Relaxed structures from a DFT study of a free-standing 0.81 nm diameter [100] nanowire of NbAs (I41md); 10 atoms per repeat

They can include metastable forms, forms that only their symmetry keeps from distorting, and reference structures, such as a clean host or a free molecule. Many lattices were held, and may come from another functional.

A wire (5 As and 5 Nb atoms), relaxed in PBEsol:
10
Lattice="3.4692 0 0 0 18.2 0 0 -9.1 15.7617" pbc="T F F"
Nb 0 2.567 6.393
Nb 0 6.533 6.393
As 1.735 4.55 6.61
As 1.735 0.667 6.843
As 1.735 8.433 6.843
Nb 0 1.511 8.64
Nb 0 4.55 8.629
Nb 0 7.589 8.64
As 1.735 2.949 9.908
As 1.735 6.151 9.909

A wire (5 As and 5 Nb atoms), relaxed in r2SCAN:
10
Lattice="3.4692 0 0 0 18.2 0 0 -9.1 15.7617" pbc="T F F"
Nb 0 2.548 6.397
Nb 0 6.552 6.397
As 1.735 4.55 6.576
As 1.735 0.629 6.83
As 1.735 8.471 6.829
Nb 0 4.55 8.629
Nb 0 1.47 8.654
Nb 0 7.63 8.654
As 1.735 2.912 9.921
As 1.735 6.188 9.921
